Relaxed structures: In0.75Ga0.25As/In0.25Al0.6875Ga0.0625As0.5625Sb0.4375 on InP(001)

Each layer is strained to the substrate's lattice, and an alloy is one quasirandom cell.

Bulk In0.25Al0.6875Ga0.0625As0.5625Sb0.4375, strained in its (001) plane (11 Al, 9 As, 1 Ga, 4 In and 7 Sb atoms), relaxed in r2SCAN+rVV10:
32
Lattice="8.3226 0 0 0 8.3226 0 0 0 12.1186" pbc="T T T"
In 4.251 0.027 0.694
Al 8.203 0.172 0.799
Al 4.197 4.119 0.779
Al 8.297 4.026 0.878
As 2.104 4.097 2.199
As 6.225 4.114 2.225
Sb 2.02 0.04 2.323
As 6.294 0.051 2.318
Ga 6.278 6.22 3.587
Al 6.172 2.111 3.679
Al 2.047 6.09 3.678
Al 2.182 2.213 3.798
As 4.223 2.2 5.148
Sb 8.29 2.1 5.245
Sb 4.207 6.149 5.182
Sb 8.276 6.221 5.298
In 4.228 0.127 6.741
Al 4.286 4.031 6.759
Al 8.206 0.037 6.877
Al 8.189 4.125 6.88
Sb 2.103 4.035 8.267
As 6.207 4.016 8.293
Sb 2.019 0.115 8.406
As 6.278 0.128 8.391
In 6.201 6.195 9.759
Al 6.247 2.119 9.877
In 2.171 6.191 9.963
Al 2.057 2.128 10.075
As 4.207 2.199 11.316
As 8.258 2.13 11.402
As 4.249 6.111 11.482
Sb 8.278 6.234 11.58

A superlattice of the two layers (17 Al, 37 As, 7 Ga, 24 In and 11 Sb atoms), relaxed in r2SCAN:
96
Lattice="8.3226 0 0 0 8.3226 0 0 0 36.4018" pbc="T T T"
In 4.153 0.069 0.623
Ga 4.19 4.115 0.676
In 0.02 8.316 0.763
In 8.307 4.167 0.862
As 6.196 0.003 2.244
As 2.242 4.166 2.201
As 6.089 4.152 2.231
As 2.139 8.315 2.278
In 2.161 2.099 3.81
In 6.169 2.079 3.816
In 2.183 6.222 3.844
In 6.154 6.239 3.806
As 0.002 2.09 5.263
As 8.309 6.235 5.277
As 4.164 2.077 5.498
As 4.193 6.245 5.543
In 8.296 0.014 6.843
In 8.294 4.15 6.839
Ga 4.175 0.022 6.883
Ga 4.18 4.14 6.877
As 2.177 0 8.28
As 2.168 4.162 8.262
As 6.132 0.095 8.372
As 6.145 4.07 8.356
In 2.131 2.09 9.838
Ga 6.171 2.094 9.834
In 2.146 6.233 9.84
In 6.178 6.234 9.844
As 8.216 2.063 11.208
As 0.002 6.267 11.31
As 4.25 2.165 11.4
As 4.159 6.158 11.497
In 8.31 4.136 12.795
In 4.179 0.023 12.936
In 8.291 0.033 12.87
Ga 4.172 4.141 12.891
As 2.139 4.135 14.3
As 6.179 4.159 14.306
As 2.054 0.02 14.449
As 6.256 0.001 14.504
In 2.053 6.195 15.941
In 2.069 2.125 15.983
In 6.242 2.153 15.97
In 6.264 6.168 15.971
As 4.163 2.211 17.535
As 4.154 6.107 17.491
As 8.307 2.119 17.588
As -0.001 6.213 17.602
Al 8.239 0.015 18.899
In 4.223 8.302 18.899
Al 0 4.156 18.988
Al 4.157 4.177 18.991
As 6.247 4.168 20.347
As 6.327 0.007 20.432
As 2.076 4.152 20.386
Sb 1.993 0.005 20.505
Al 6.203 2.114 21.758
Ga 6.286 6.223 21.76
Al 2.159 2.219 21.923
Al 2.047 6.097 21.895
As 4.236 2.2 23.234
Sb 8.281 2.103 23.381
Sb 4.221 6.151 23.356
Sb 8.267 6.224 23.481
In 4.236 0.149 24.872
Al 4.292 4.01 24.888
Al 8.206 0.049 25.023
Al 8.186 4.115 25.029
Sb 2.106 4.025 26.403
As 6.206 4.007 26.431
Sb 2.024 0.116 26.54
As 6.28 0.132 26.528
In 6.209 6.195 27.887
Al 6.255 2.115 28.008
In 2.168 6.188 28.099
Al 2.055 2.122 28.211
As 4.215 2.194 29.425
As 8.255 2.12 29.539
As 4.257 6.114 29.605
Sb 8.274 6.235 29.729
In 4.267 0.036 30.926
Al 4.211 4.106 30.996
Al 8.193 0.178 31.075
Al 8.29 4.011 31.132
As 2.131 4.068 32.398
As 6.207 4.09 32.479
Sb 2.044 0.057 32.552
As 6.274 0.067 32.598
Al 2.083 6.071 33.83
Ga 6.25 6.203 33.824
Al 6.132 2.123 33.994
Al 2.227 2.224 34.041
Sb 0.007 2.129 35.439
Sb 4.171 6.14 35.412
Sb 0.001 6.191 35.399
As 4.189 2.21 35.512
